Relaxed structures: Rh(001) on NbN(110) (rock salt structure)

The metal film is strained to fit the substrate, and the learned potential PET-MAD placed it. DFT then relaxed the substrate's upper half and the film's two nearest planes, with the rest of the film rigid.

The substrate's slab alone (18 N and 18 Nb atoms), relaxed in r2SCAN+rVV10:
36
Lattice="3.1134 4.4031 0 -6.2269 4.4031 0 0 0 26.7553" pbc="T T F"
N 0 2.194 5.5
N -3.114 6.598 5.5
N 0 6.598 5.5
Nb 0 0.022 5.72
Nb -3.114 4.425 5.72
Nb 0 4.425 5.72
Nb -1.557 1.99 6.86
Nb -4.67 6.393 6.86
Nb -1.557 6.393 6.86
N -4.67 4.137 7.06
N -1.557 4.137 7.06
N 1.557 4.137 7.06
Nb 0 0 8.599
N -3.113 2.201 8.599
N 0 2.201 8.599
Nb -3.114 4.403 8.599
Nb 0 4.403 8.599
N -3.113 6.605 8.599
Nb -4.648 6.319 10.036
Nb -1.565 6.335 10.048
Nb -1.571 1.963 10.054
N 1.562 4.15 10.133
N -4.672 4.136 10.176
N -1.562 4.141 10.168
N 0.009 2.017 11.647
N -3.139 6.44 11.65
N 0.009 6.487 11.656
Nb 0.041 4.248 11.798
Nb -3.109 4.232 11.914
Nb -3.15 8.652 11.867
Nb -1.534 2.004 13.047
Nb -1.575 6.157 13.035
Nb 1.558 2.357 13.08
N -4.682 4.212 13.071
N -1.547 4.124 13.347
N 1.562 4.355 13.437

The strained film alone (24 Rh atoms), relaxed in r2SCAN+rVV10:
24
Lattice="3.1134 4.4031 0 -6.2269 4.4031 0 0 0 26.7553" pbc="T T F"
Rh -1.548 4.314 15.233
Rh 0.008 6.516 15.236
Rh -0.378 1.836 15.499
Rh 1.181 4.037 15.502
Rh -4.277 4.594 15.501
Rh -2.718 6.793 15.5
Rh -4.662 6.516 17.321
Rh -3.105 8.717 17.322
Rh -0.51 3.581 17.435
Rh -2.587 5.047 17.435
Rh 1.046 5.781 17.436
Rh -1.03 7.25 17.436
Rh -0.251 1.746 19.32
Rh -2.327 3.213 19.32
Rh 1.306 3.947 19.32
Rh -4.402 4.681 19.32
Rh -0.77 5.415 19.32
Rh -2.846 6.882 19.32
Rh -0.511 3.58 21.214
Rh -2.586 5.048 21.214
Rh 1.046 5.782 21.214
Rh -4.662 6.516 21.214
Rh -1.029 7.249 21.214
Rh -3.105 8.717 21.214

The substrate's slab alone (18 N and 18 Nb atoms), relaxed in r2SCAN+rVV10:
36
Lattice="3.1134 4.4031 0 -6.2269 4.4031 0 0 0 26.7553" pbc="T T F"
N 0 2.194 5.5
N -3.114 6.598 5.5
N 0 6.598 5.5
Nb 0 0.022 5.72
Nb -3.114 4.425 5.72
Nb 0 4.425 5.72
Nb -1.557 1.99 6.86
Nb -4.67 6.393 6.86
Nb -1.557 6.393 6.86
N -4.67 4.137 7.06
N -1.557 4.137 7.06
N 1.557 4.137 7.06
Nb 0 0 8.599
N -3.113 2.201 8.599
N 0 2.201 8.599
Nb -3.114 4.403 8.599
Nb 0 4.403 8.599
N -3.113 6.605 8.599
Nb -1.557 1.928 10.032
Nb -4.67 6.331 10.032
Nb -1.554 6.332 10.032
N -4.673 4.141 10.175
N -1.558 4.141 10.174
N 1.554 4.14 10.174
N -0.003 1.962 11.642
N -3.115 6.365 11.641
N -0.002 6.365 11.643
Nb -3.116 4.182 11.89
Nb -0.003 4.181 11.891
Nb -3.117 8.585 11.891
Nb -1.559 2.092 13.028
Nb -4.672 6.494 13.027
Nb -1.559 6.492 13.027
N -4.673 4.306 13.276
N -1.56 4.307 13.278
N 1.553 4.307 13.277

The strained film alone (24 Rh atoms), relaxed in r2SCAN+rVV10:
24
Lattice="3.1134 4.4031 0 -6.2269 4.4031 0 0 0 26.7553" pbc="T T F"
Rh -0.319 2.581 15.459
Rh -2.394 4.048 15.459
Rh 1.238 4.782 15.459
Rh -4.47 5.516 15.459
Rh -0.838 6.25 15.459
Rh -2.913 7.718 15.459
Rh -0.059 0.746 17.34
Rh -2.135 2.214 17.34
Rh 1.498 2.948 17.34
Rh -4.21 3.682 17.34
Rh -0.578 4.416 17.34
Rh -2.654 5.883 17.34
Rh -0.319 2.581 19.286
Rh -2.394 4.049 19.286
Rh 1.238 4.782 19.286
Rh -4.47 5.516 19.286
Rh -0.838 6.25 19.286
Rh -2.913 7.718 19.286
Rh -0.059 0.746 21.18
Rh -2.135 2.214 21.18
Rh 1.497 2.948 21.18
Rh -4.21 3.682 21.18
Rh -0.578 4.415 21.18
Rh -2.654 5.883 21.18
